Relaxed structures from a DFT study of the reaction Si-C + HF → Si-F + H-C of one molecule with one Si-C bond in hydrogenated amorphous silicon carbonitride (SiCN:H) with 39% H (modelled as Si36N22C28H54)

They can include metastable forms, forms that only their symmetry keeps from distorting, and reference structures, such as a clean host or a free molecule. Many lattices were held, and may come from another functional. Learned potentials proposed many of the starting structures, and made any amorphous part.

A cell of the film with the gas or its products, at a minimum along the reaction's path (28 C, 1 F, 55 H, 22 N and 36 Si atoms), relaxed in r2SCAN+rVV10:
142
Lattice="11.5693 0.2679 -0.4327 0.2692 11.4984 0.0281 -0.4302 0.0328 11.6362" pbc="T T T"
C 7.869 11.021 0.095
H 8.233 3.394 0.223
Si 8.786 0.987 0.273
C 5.36 6.937 0.306
N 4.937 3.027 0.364
H 0.365 3.494 0.534
H 0.477 5.399 0.589
C 0.159 2.448 0.747
H 11.386 8.501 0.687
H 3.545 9.779 0.678
H 8.348 9.287 0.767
C 7.977 2.596 0.939
Si 3.391 3.716 0.921
H 4.778 10.858 1.04
H 10.996 2.736 1.12
Si 3.66 6.826 1.053
H 6.14 6.889 1.073
C 0.71 8.871 1.09
C 5.04 0.295 1.208
Si 1.743 1.545 1.161
F 8.65 8.466 1.16
Si 0.331 10.697 1.162
C 10.14 0.309 1.517
Si 6.254 3.11 1.525
H 10.67 1.215 1.843
H 8.558 2.848 1.845
Si 6.95 11.064 1.819
N 1.761 11.456 1.814
H 6.431 4.539 1.902
C 3.341 5.232 1.939
C 2.882 2.439 2.244
H 4.036 8.952 2.285
H 11.531 6.901 2.397
H 4.256 5.08 2.538
C 3.442 8.049 2.469
Si 4.288 1.278 2.579
Si 1.626 8.462 2.677
N 6.247 9.812 2.836
N 7.771 0.398 2.938
N 5.697 2.243 2.95
H 6.828 9.002 3.058
Si 9.668 11.282 3.207
H 9.616 9.805 3.301
Si 2.09 5.499 3.403
C 0.883 6.91 3.353
Si 2.091 11.347 3.494
H 5.604 6.774 3.647
N 1.431 9.792 3.787
C 3.626 0.102 3.885
Si 2.063 2.673 3.882
N 1.116 4.123 3.883
Si 6.851 1.46 3.974
Si 4.269 7.336 4.019
N 1.016 1.277 4.111
H 7.311 3.636 4.234
Si 5.314 10.391 4.231
H 0.615 7.044 4.411
N 7.704 2.783 4.632
N 3.309 5.929 4.627
H 10.742 5.734 4.657
H 1.135 9.508 4.709
N 10.523 11.742 4.768
Si 11.355 1.598 4.876
N 10.478 3.099 4.89
H 5.423 4.429 4.954
C 5.888 0.396 5.142
Si -0.042 4.23 5.22
H 9.541 8.659 5.2
C 4.713 8.815 5.156
Si 4.14 1.081 5.442
C 3.205 2.789 5.418
Si 4.038 4.55 5.478
H 8.554 5.604 5.527
H 3.831 9.108 5.744
Si 8.938 3.146 5.766
H 5.474 8.473 5.876
H 8.346 9.741 5.936
H 6.492 0.235 6.043
C 9.349 9.313 6.058
H 1.536 10.154 6.2
Si 10.656 10.636 6.198
H 0.803 8.531 6.289
C 8.643 4.89 6.353
N 0.916 4.223 6.667
C 0.799 9.537 6.734
N 0.719 1.46 6.776
H 1.469 5.072 6.8
N 3.795 0.305 6.934
Si 1.885 2.792 6.852
H 7.704 4.918 6.918
H 9.444 5.239 7.015
H 9.347 8.689 6.958
H 4.463 10.865 6.985
N 8.514 2.113 7.155
N 4.043 4.957 7.158
H 7.56 2.467 7.314
H 4.149 5.932 7.42
H 7.091 11.088 7.947
C 10.624 11.508 7.885
H 5.478 2.925 7.962
Si 0.319 0.851 8.329
H 2.894 8.667 8.284
Si 8.801 0.926 8.383
Si 4.294 3.751 8.369
Si 1.669 9.518 8.385
Si 3.282 0.799 8.482
C 2.795 2.631 8.467
H 0.685 6.071 8.71
N 7.739 11.334 8.69
H 11.199 5.014 8.801
C 2.042 11.279 8.875
H 9.283 8.638 9.083
H 10.824 6.701 9.24
H 5.568 1.138 9.315
Si 10.906 10.36 9.405
N 0.166 2.174 9.511
C 0.062 5.707 9.532
H 4.619 4.426 9.641
N 0.621 8.895 9.649
C 4.66 0.72 9.758
H 6.644 9.27 9.8
C 9.404 9.362 9.904
Si 1.762 2.705 10.037
Si 7.773 10.214 10.038
H 5.152 11.156 9.973
H 8.48 2.633 10.061
C 8.973 1.653 10.15
Si 10.776 1.834 10.421
H 3.567 9.47 10.625
Si 1.895 11.274 10.705
H 9.648 8.77 10.791
N 1.98 4.081 11.102
Si 1.032 5.542 11.101
C 0.031 11.292 11.065
C 2.295 1.387 11.239
H 5.093 6.151 11.232
Si 1.358 8.526 11.216
C 2.746 9.737 11.3
H 6.557 11.516 11.262
Si 4.132 1.413 11.417
N 1.997 6.938 11.422
H 5.057 7.914 11.401

A cell of the film with the gas or its products, at a minimum along the reaction's path (28 C, 1 F, 55 H, 22 N and 36 Si atoms), relaxed in r2SCAN+rVV10:
142
Lattice="11.5693 0.2679 -0.4327 0.2692 11.4984 0.0281 -0.4302 0.0328 11.6362" pbc="T T T"
H 5.486 7.881 -0.168
Si 4.567 1.36 -0.134
H 8.143 3.261 0.22
Si 8.722 0.859 0.329
C 5.344 6.941 0.377
N 4.92 3.008 0.456
H 0.315 3.455 0.526
C 7.976 10.751 0.504
H 0.421 5.397 0.585
H 11.342 8.473 0.684
H 8.713 9.953 0.651
C 0.112 2.418 0.782
H 3.495 9.789 0.751
C 7.914 2.486 0.97
Si 3.377 3.7 0.991
Si 3.638 6.824 1.111
C 0.663 8.851 1.121
H 4.803 10.827 1.115
Si 1.713 1.534 1.213
H 10.964 2.735 1.167
H 6.103 6.886 1.164
Si 0.285 10.679 1.208
C 5.051 0.272 1.293
C 10.118 0.311 1.584
Si 6.238 3.067 1.62
H 8.547 2.756 1.835
H 10.646 1.224 1.884
N 1.717 11.442 1.854
H 6.464 4.494 1.974
C 3.331 5.227 1.994
Si 6.932 11.041 2.007
C 2.857 2.421 2.301
H 3.995 8.952 2.347
H 11.503 6.872 2.442
C 3.402 8.047 2.526
H 4.246 5.084 2.597
Si 4.264 1.255 2.655
Si 1.58 8.453 2.715
N 6.195 9.798 2.996
N 7.76 0.399 3.111
N 5.669 2.227 3.058
H 6.768 8.991 3.245
H 9.594 9.806 3.323
Si 9.657 11.291 3.279
Si 2.072 5.493 3.441
C 0.853 6.896 3.391
Si 2.039 11.341 3.538
H 5.564 6.804 3.733
N 1.364 9.787 3.819
Si 2.041 2.665 3.933
N 1.102 4.119 3.907
C 3.831 11.592 3.986
Si 6.813 1.439 4.104
Si 4.216 7.346 4.093
N 0.983 1.28 4.155
Si 5.232 10.383 4.348
H 0.592 7.026 4.451
H 10.733 5.747 4.662
N 3.269 5.928 4.681
H 1.151 9.49 4.759
N 10.529 11.738 4.823
Si 11.326 1.62 4.92
N 7.639 2.728 4.852
N 10.445 3.119 4.865
H 6.948 3.485 4.878
H 5.384 4.455 5.038
H 10.102 8.557 5.079
C 5.811 0.371 5.222
Si -0.065 4.235 5.224
C 4.614 8.809 5.259
H 8.493 5.646 5.384
Si 4.09 1.081 5.517
C 3.171 2.795 5.48
Si 3.988 4.559 5.549
H 8.648 9.332 5.715
Si 8.955 3.226 5.827
H 3.721 9.086 5.837
C 9.695 9.109 5.934
H 5.366 8.465 5.987
H 6.43 0.171 6.099
Si 10.774 10.604 6.2
C 8.623 5.011 6.266
H 0.982 8.577 6.309
H 1.707 10.209 6.274
N 0.871 4.227 6.691
N 0.689 1.479 6.823
H 7.692 5.045 6.847
H 1.406 5.085 6.837
H 9.741 8.436 6.798
C 0.951 9.578 6.764
Si 1.851 2.805 6.909
H 9.418 5.453 6.879
N 3.769 0.318 7.02
H 4.457 10.886 7.074
N 3.975 4.981 7.222
N 8.914 2.436 7.398
H 4.065 5.959 7.477
H 7.492 8.814 7.496
C 10.656 11.466 7.886
H 6.599 0.343 7.964
H 5.437 2.977 8.013
H 9.216 3.159 8.057
N 7.78 11.399 8.095
Si 8.861 0.964 8.327
Si 0.319 0.843 8.37
Si 4.247 3.778 8.436
H 2.948 8.679 8.422
C 2.757 2.643 8.534
Si 1.718 9.527 8.457
Si 3.288 0.819 8.574
Si 7.753 9.761 8.598
H 11.314 4.989 8.746
H 0.786 6.09 8.75
C 2.047 11.29 8.95
H 10.861 6.651 9.196
H 9.555 8.304 9.314
H 5.549 1.354 9.43
Si 10.874 10.323 9.379
C 0.128 5.686 9.525
F 6.42 9.494 9.488
N 0.13 2.144 9.582
C 9.273 9.332 9.583
H 4.563 4.457 9.709
N 0.616 8.878 9.676
C 4.702 0.784 9.83
H 5.332 11.259 10.01
H 8.362 2.505 10.112
Si 1.732 2.686 10.111
C 8.897 1.543 10.172
Si 10.714 1.778 10.472
H 8.967 9.282 10.633
H 3.557 9.483 10.708
Si 1.861 11.262 10.77
Si 1.025 5.527 11.139
C -0.029 11.24 11.097
N 1.958 4.062 11.175
C 2.282 1.367 11.306
H 5.086 6.147 11.313
Si 1.336 8.516 11.258
H 6.897 10.515 11.307
C 2.716 9.731 11.367
N 1.976 6.928 11.478

A cell of the film after the reaction (28 C, 1 F, 55 H, 22 N and 36 Si atoms), relaxed in r2SCAN+rVV10:
142
Lattice="11.5693 0.2679 -0.4327 0.2692 11.4984 0.0281 -0.4302 0.0328 11.6362" pbc="T T T"
H 5.485 7.877 -0.172
Si 4.568 1.361 -0.132
H 8.144 3.265 0.226
Si 8.722 0.862 0.328
C 5.343 6.94 0.376
N 4.921 3.009 0.459
H 0.316 3.455 0.528
C 7.976 10.754 0.501
H 0.429 5.394 0.603
H 8.714 9.954 0.641
H 11.34 8.473 0.685
C 0.113 2.418 0.784
H 3.498 9.785 0.75
C 7.915 2.488 0.973
Si 3.377 3.7 0.993
Si 3.637 6.825 1.111
C 0.662 8.85 1.122
H 4.803 10.828 1.115
Si 1.714 1.534 1.214
H 10.966 2.735 1.168
H 6.102 6.888 1.164
Si 0.285 10.679 1.208
C 5.052 0.272 1.293
C 10.118 0.312 1.583
Si 6.238 3.067 1.624
H 8.548 2.756 1.84
H 10.647 1.224 1.884
N 1.718 11.441 1.854
H 6.462 4.494 1.978
C 3.331 5.227 1.994
Si 6.933 11.041 2.006
C 2.857 2.42 2.302
H 3.994 8.952 2.349
H 11.502 6.872 2.445
C 3.401 8.047 2.527
H 4.246 5.086 2.597
Si 4.264 1.255 2.657
Si 1.579 8.453 2.716
N 6.195 9.796 2.993
N 7.761 0.398 3.111
N 5.669 2.226 3.062
H 6.768 8.99 3.242
H 9.596 9.805 3.321
Si 9.659 11.29 3.279
Si 2.073 5.493 3.442
C 0.853 6.896 3.393
Si 2.037 11.341 3.538
H 5.563 6.802 3.731
N 1.361 9.787 3.819
Si 2.041 2.665 3.934
N 1.104 4.119 3.908
C 3.83 11.59 3.986
Si 6.812 1.434 4.106
Si 4.216 7.345 4.092
N 0.982 1.281 4.155
Si 5.231 10.38 4.346
H 0.593 7.026 4.453
H 10.736 5.749 4.663
N 3.269 5.927 4.682
H 1.148 9.49 4.759
N 10.53 11.737 4.822
Si 11.324 1.621 4.92
N 7.633 2.718 4.869
N 10.443 3.12 4.863
H 6.934 3.468 4.908
H 5.383 4.454 5.035
H 10.1 8.559 5.079
C 5.809 0.364 5.22
Si -0.065 4.237 5.224
C 4.615 8.807 5.257
H 8.492 5.646 5.368
Si 4.088 1.077 5.517
C 3.171 2.794 5.48
Si 3.989 4.558 5.549
H 8.646 9.34 5.709
Si 8.955 3.23 5.827
H 3.722 9.084 5.835
C 9.692 9.112 5.933
H 5.367 8.464 5.985
H 6.699 11.659 6.123
Si 10.774 10.605 6.201
C 8.621 5.016 6.254
H 0.978 8.575 6.312
H 1.707 10.206 6.274
N 0.87 4.228 6.692
N 0.688 1.48 6.823
H 1.408 5.085 6.834
H 7.69 5.052 6.835
H 9.73 8.438 6.796
C 0.949 9.577 6.765
Si 1.85 2.806 6.909
H 9.414 5.462 6.866
N 3.773 0.318 7.023
H 4.463 10.887 7.078
N 3.978 4.978 7.222
N 8.936 2.445 7.399
H 4.075 5.956 7.477
H 7.482 8.836 7.481
H 6.6 0.363 7.947
C 10.657 11.467 7.887
H 5.437 2.971 8.012
H 9.35 3.133 8.037
N 7.779 11.417 8.086
Si 8.865 0.972 8.327
Si 0.32 0.842 8.371
Si 4.249 3.776 8.436
H 2.946 8.678 8.424
C 2.756 2.643 8.534
Si 1.717 9.526 8.458
Si 3.288 0.819 8.576
Si 7.748 9.777 8.588
H 11.282 4.985 8.778
H 0.754 6.076 8.755
C 2.047 11.289 8.95
H 10.845 6.653 9.224
H 9.548 8.313 9.28
H 5.554 1.345 9.435
Si 10.872 10.324 9.379
C 0.107 5.682 9.544
F 6.416 9.508 9.479
N 0.129 2.144 9.582
C 9.267 9.335 9.571
H 4.567 4.453 9.709
N 0.614 8.878 9.677
C 4.701 0.783 9.833
H 5.32 11.255 10.016
H 8.367 2.511 10.11
Si 1.732 2.687 10.111
C 8.898 1.547 10.172
Si 10.715 1.778 10.475
H 8.96 9.261 10.62
H 3.554 9.48 10.706
Si 1.861 11.262 10.771
Si 1.023 5.526 11.148
C -0.03 11.24 11.097
N 1.959 4.062 11.176
C 2.282 1.367 11.306
H 5.086 6.143 11.316
Si 1.334 8.515 11.259
H 6.895 10.524 11.304
C 2.716 9.73 11.366
N 1.975 6.928 11.479

A cell of the film with the gas or its products, at a minimum along the reaction's path (28 C, 1 F, 55 H, 22 N and 36 Si atoms), relaxed in r2SCAN+rVV10:
142
Lattice="11.2074 -0.1609 0 -0.1613 11.5685 -0.4409 -0.002 -0.445 11.0987" pbc="T T T"
C 5.533 8.308 -0.261
C 0.99 7.969 -0.171
Si 3.726 2.101 -0.025
H 0.117 8.562 0.144
N 3.319 3.783 0.225
N 8.107 6.783 0.19
N 6.531 10.919 0.237
C 5.617 2.348 0.337
Si 4.644 6.816 0.403
Si 7.445 5.221 0.537
H 6.259 0.259 0.723
N 5.691 5.418 0.689
H 1.53 7.627 0.706
H 10.06 10.578 0.689
N 9.052 10.521 0.807
Si 2.856 10.987 0.837
H 8.589 7.251 0.951
Si 5.791 9.606 0.999
Si 4.865 3.951 1.069
H 5.89 1.772 1.232
N 3.19 1.152 1.319
H 0.634 11.219 1.414
N 4.286 10.192 1.66
H 3.026 8.047 1.764
H 0.361 2.159 1.893
C 3.68 7.193 1.932
N 7.052 9.063 2.034
C 1.419 10.696 1.967
H 1.129 9.641 2.059
C 8.08 4.618 2.19
H 9.175 4.567 2.219
H 3.063 6.319 2.166
H 7.701 3.607 2.397
Si 8.556 9.836 2.355
H 0.49 4.694 2.539
H 6.905 8.196 2.547
H 10.447 10.945 2.603
H 9.51 8.734 2.674
C 4.266 3.58 2.77
H 4.298 7.429 2.796
Si 3.486 1.884 2.928
H 3.542 4.364 3.024
H 7.741 5.267 3.008
H 5.755 1.204 3.312
Si 0.465 2.483 3.341
Si 4.474 10.685 3.33
N 0.5 4.203 3.427
H 5.049 3.609 3.529
Si 1.604 11.356 3.719
C 4.803 0.924 3.783
H 1.289 7.175 3.753
H 5.8 7.407 3.854
N 8.485 10.809 3.905
H 9.421 2.101 3.987
C 2.001 1.704 4.089
H 3.879 6.063 4.146
N 10.307 1.655 4.226
N 2.987 10.481 4.247
Si 10.232 -0.078 4.344
N 5.824 10.046 4.294
H 7.188 1.875 4.673
C 1.351 6.783 4.78
N 0.241 11.099 4.826
H 5.178 4.66 4.914
Si 0.563 5.076 4.915
Si 5.755 8.422 4.944
H 9.439 5.718 4.995
Si 7.134 11.044 5.011
Si 3.171 6.753 5.221
H 8.206 8.171 5.301
H 0.787 7.485 5.409
Si 5.021 1.242 5.599
C 6.878 1.329 5.573
C 10.066 5.089 5.639
H 9.595 4.102 5.709
Si 2.241 2.498 5.835
C 4.051 8.341 5.769
C 7.34 7.921 5.931
Si 3.422 10.137 5.878
N 1.576 4.114 5.95
H 7.332 4.535 6.037
H 7.287 6.827 6.025
Si 4.909 4.344 6.332
C 4.051 2.615 6.426
H 9.548 1.879 6.557
H 10.068 5.527 6.645
N 4.699 -0.123 6.709
C 3.709 5.769 6.833
H 0.203 2.13 6.886
C 6.734 4.122 6.861
C 7.314 10.625 6.905
Si 0.759 -0.167 6.976
C 1.158 1.636 7.119
Si 7.257 2.316 7.108
C 2.082 10.387 7.148
H 1.641 9.398 7.305
Si 2.098 4.989 7.357
Si 4.21 7.473 7.395
H 10.156 9.687 7.425
C 9.006 1.845 7.509
H 1.132 6.091 7.622
Si 7.208 8.833 7.558
C 10.353 10.75 7.634
H 6.996 4.709 7.748
Si 5.876 -0.201 8.002
N 5.688 8.101 8.027
Si 8.858 0.097 8.215
H 9.537 2.466 8.242
Si 4.477 2.24 8.255
C 6.173 1.569 8.447
H 10.796 10.752 8.646
H 0.716 8.749 8.722
Si 1.609 2.198 8.813
N 1.998 3.945 8.796
N 3.281 8.085 8.776
Si 2.979 10.988 8.757
N 4.639 3.824 8.931
C 4.791 10.559 8.97
H 6.949 6.206 9.153
H 9.138 8.547 9.227
C 3.165 1.287 9.332
H 5.555 4.09 9.278
H 0.511 4.477 9.347
C 8.064 8.781 9.319
H 7.976 4.04 9.357
Si 4.821 8.749 9.365
F 10.806 4.579 9.562
H 3.289 6.585 9.65
Si 1.844 8.582 9.666
H 0.498 2.005 9.785
Si 3.306 4.292 9.911
C 8.387 0.418 10.051
Si 7.003 1.839 10.12
Si 7.225 7.285 10.137
H 5.17 -0.389 10.282
C 7.913 3.505 10.314
N 2.391 10.145 10.268
N 3.443 5.881 10.377
H 0.588 6.644 10.41
H 9.293 0.888 10.477
H 8.973 3.293 10.531
Si 8.019 10.35 10.517

A cell of the film with the gas or its products, at a minimum along the reaction's path (28 C, 1 F, 55 H, 22 N and 36 Si atoms), relaxed in r2SCAN+rVV10:
142
Lattice="11.2074 -0.1609 0 -0.1613 11.5685 -0.4409 -0.002 -0.445 11.0987" pbc="T T T"
C 5.554 8.292 -0.254
C 1.054 7.929 -0.151
Si 3.75 2.089 -0.018
N 8.174 6.753 0.112
H 0.141 8.473 0.139
N 3.358 3.775 0.23
N 6.565 10.895 0.25
C 5.65 2.332 0.345
Si 4.666 6.799 0.406
Si 7.463 5.192 0.527
H 6.29 0.234 0.733
N 5.728 5.408 0.698
H 1.599 7.633 0.738
H 10.09 10.511 0.681
N 9.082 10.476 0.803
Si 2.882 10.975 0.845
H 8.536 7.262 0.92
Si 5.821 9.586 1.012
Si 4.896 3.935 1.076
H 5.922 1.754 1.239
N 3.22 1.139 1.328
H 0.662 11.213 1.42
N 4.314 10.172 1.668
H 3.076 8.031 1.803
H 0.396 2.149 1.899
C 3.718 7.164 1.946
N 7.088 9.019 2.035
C 1.445 10.687 1.975
H 1.152 9.632 2.065
C 8.133 4.646 2.18
H 9.227 4.578 2.197
H 3.091 6.295 2.171
H 7.742 3.649 2.431
Si 8.587 9.808 2.362
H 0.586 4.679 2.552
H 6.903 8.202 2.613
H 10.468 10.922 2.605
H 9.545 8.711 2.684
C 4.302 3.565 2.779
H 4.349 7.372 2.807
Si 3.511 1.87 2.938
H 3.582 4.352 3.037
H 7.816 5.327 2.98
H 5.778 1.182 3.32
Si 0.491 2.47 3.35
Si 4.494 10.668 3.339
N 0.511 4.19 3.438
H 5.085 3.59 3.539
Si 1.628 11.345 3.728
C 4.825 0.905 3.791
H 1.304 7.163 3.767
H 5.821 7.387 3.864
N 8.508 10.788 3.906
H 9.443 2.083 3.983
C 2.027 1.693 4.1
N 10.329 1.636 4.223
H 3.889 6.045 4.161
Si 10.256 -0.096 4.346
N 5.848 10.023 4.293
N 3.008 10.462 4.255
H 7.207 1.857 4.676
C 1.365 6.769 4.793
N 0.264 11.087 4.833
H 5.185 4.649 4.93
Si 0.579 5.06 4.931
H 9.459 5.707 5.007
Si 5.77 8.403 4.953
Si 7.155 11.026 5.011
Si 3.184 6.732 5.24
H 8.222 8.147 5.304
H 0.799 7.468 5.424
Si 5.04 1.226 5.608
C 6.899 1.309 5.576
C 10.079 5.07 5.649
H 9.607 4.083 5.702
C 4.071 8.324 5.78
Si 2.26 2.489 5.852
C 7.356 7.899 5.934
Si 3.44 10.119 5.888
N 1.593 4.102 5.965
H 7.349 4.506 6.024
H 7.302 6.807 6.034
C 4.074 2.598 6.437
Si 4.924 4.331 6.351
H 9.566 1.854 6.556
N 4.721 -0.143 6.712
H 10.074 5.496 6.66
H 0.224 2.115 6.891
C 6.758 4.103 6.858
C 3.717 5.753 6.85
C 7.334 10.607 6.904
Si 0.781 -0.178 6.986
C 1.177 1.623 7.134
Si 7.276 2.297 7.111
C 2.102 10.372 7.159
H 1.658 9.385 7.319
Si 2.096 4.969 7.391
Si 4.228 7.452 7.406
H 10.183 9.664 7.429
C 9.025 1.821 7.509
H 1.132 6.075 7.641
Si 7.227 8.819 7.553
C 10.374 10.728 7.638
H 7.038 4.696 7.736
Si 5.896 -0.218 8.005
N 5.71 8.084 8.039
Si 8.88 0.072 8.214
H 9.565 2.437 8.239
Si 4.494 2.23 8.267
C 6.194 1.55 8.451
H 0.733 8.73 8.748
H 10.816 10.732 8.651
Si 1.623 2.213 8.827
N 2.081 3.907 8.777
N 3.302 8.074 8.785
Si 2.997 10.98 8.767
N 4.697 3.81 8.946
C 4.814 10.548 8.978
H 6.948 6.174 9.133
H 9.149 8.505 9.219
C 3.18 1.274 9.345
H 8.017 4.003 9.348
H 5.619 4.051 9.296
C 8.08 8.762 9.31
F 9.944 5.85 9.353
Si 4.835 8.741 9.369
H 3.316 6.569 9.654
Si 1.868 8.566 9.681
H 0.508 2.005 9.796
Si 3.342 4.274 9.902
C 8.412 0.393 10.053
Si 7.026 1.809 10.121
H 9.351 5.998 10.127
Si 7.201 7.279 10.089
H 5.194 -0.399 10.289
C 7.949 3.479 10.31
N 2.419 10.13 10.28
N 3.482 5.863 10.375
H 0.72 6.581 10.424
H 9.319 0.86 10.477
H 9.004 3.252 10.539
Si 8.047 10.322 10.518

A cell of the film with the gas or its products, at a minimum along the reaction's path (28 C, 1 F, 55 H, 22 N and 36 Si atoms), relaxed in r2SCAN+rVV10:
142
Lattice="11.2074 -0.1609 0 -0.1613 11.5685 -0.4409 -0.002 -0.445 11.0987" pbc="T T T"
C 5.554 8.37 -0.251
C 1.014 7.97 -0.131
Si 3.869 2.146 0.026
H 1.225 3.188 0.01
N 8.184 6.858 0.135
N 3.512 3.857 0.224
H 0.086 8.483 0.163
N 6.509 10.971 0.22
C 5.742 2.401 0.389
Si 4.719 6.872 0.446
Si 7.539 5.291 0.497
N 5.8 5.491 0.72
H 10.032 10.629 0.683
H 6.273 0.324 0.753
H 1.567 7.681 0.758
N 9.025 10.545 0.797
Si 2.852 11.052 0.847
H 8.632 7.339 0.912
Si 5.782 9.666 1.008
Si 5.003 4.013 1.109
N 3.256 1.209 1.328
H 6.058 1.832 1.273
H 0.631 11.354 1.415
N 4.264 10.228 1.667
H 0.425 2.286 1.823
H 3.083 8.056 1.817
C 3.735 7.198 1.974
H 1.084 9.744 2.018
C 1.399 10.793 1.958
H 9.319 4.587 2.112
C 8.227 4.677 2.121
N 7.024 9.117 2.053
H 3.112 6.316 2.158
H 7.823 3.682 2.357
Si 8.548 9.856 2.359
H 0.453 4.77 2.606
H 6.854 8.273 2.595
H 10.374 10.755 2.598
H 9.446 8.704 2.667
C 4.369 3.617 2.798
Si 3.527 1.935 2.932
H 7.944 5.346 2.944
H 4.324 7.4 2.863
H 3.668 4.419 3.06
H 5.759 1.203 3.347
Si 0.486 2.523 3.287
Si 4.447 10.707 3.347
N 0.482 4.24 3.472
H 5.139 3.61 3.572
H 9.42 1.996 3.747
C 4.795 0.941 3.802
H 1.172 7.244 3.851
H 5.76 7.421 3.894
N 8.452 10.82 3.92
N 10.307 1.59 4.048
C 2.02 1.767 4.044
Si 1.763 -0.161 4.152
H 3.727 6.08 4.204
Si 10.217 -0.128 4.296
N 5.783 10.061 4.318
N 2.96 10.511 4.259
H 7.146 1.907 4.691
N 0.229 11.076 4.771
C 1.243 6.829 4.868
H 5.049 4.748 4.98
Si 0.507 5.096 4.977
H 9.368 5.684 5.011
Si 5.698 8.441 4.977
Si 7.095 11.069 5.021
Si 3.065 6.783 5.298
H 8.147 8.191 5.308
H 0.667 7.503 5.517
Si 4.98 1.272 5.617
C 6.833 1.353 5.585
H 9.534 4.065 5.712
C 9.989 5.06 5.665
Si 2.224 2.554 5.783
C 3.991 8.367 5.804
Si 3.373 10.173 5.903
N 1.536 4.155 6.011
H 7.25 4.527 5.965
C 7.291 7.947 5.953
H 7.238 6.854 6.061
H 0.116 1.938 6.187
C 3.999 2.645 6.439
Si 4.833 4.395 6.401
H 9.456 1.884 6.499
N 4.645 -0.082 6.731
H 9.957 5.494 6.67
C 0.985 1.642 6.794
C 6.688 4.155 6.833
Si 0.702 -0.16 6.935
C 3.606 5.81 6.917
C 7.253 10.663 6.911
Si 7.199 2.349 7.111
H 10.037 9.69 7.217
C 2.034 10.448 7.176
Si 4.156 7.512 7.439
H 1.591 9.464 7.362
C 8.951 1.863 7.471
Si 2.006 4.976 7.475
C 10.278 10.714 7.542
Si 7.162 8.879 7.562
H 0.839 2.26 7.661
H 7.003 4.774 7.681
H 0.999 6.048 7.72
Si 5.826 -0.155 8.019
N 5.645 8.15 8.047
Si 8.825 0.116 8.185
H 9.538 2.464 8.171
Si 4.384 2.284 8.27
C 6.109 1.617 8.467
H 10.707 10.599 8.549
N 3.248 8.142 8.823
H 0.676 8.777 8.775
Si 2.912 11.066 8.8
N 4.656 3.906 8.858
N 2.008 3.972 8.938
C 4.732 10.62 8.991
H 5.596 4.096 9.196
H 6.945 6.261 9.151
H 9.12 8.624 9.187
H 7.995 4.092 9.289
C 8.045 8.842 9.299
C 3.1 1.365 9.446
F 0.163 1.704 9.396
Si 4.794 8.808 9.387
Si 1.563 2.461 9.712
H 3.332 6.678 9.713
Si 1.817 8.631 9.708
Si 3.404 4.388 9.923
C 8.391 0.455 10.027
Si 7.038 1.885 10.099
Si 7.233 7.35 10.123
H 5.149 -0.341 10.303
C 7.963 3.566 10.253
N 2.342 10.203 10.298
H 9.31 0.91 10.433
H 9.024 3.327 10.446
N 3.525 5.957 10.415
H 0.716 6.606 10.447
Si 8 10.395 10.505
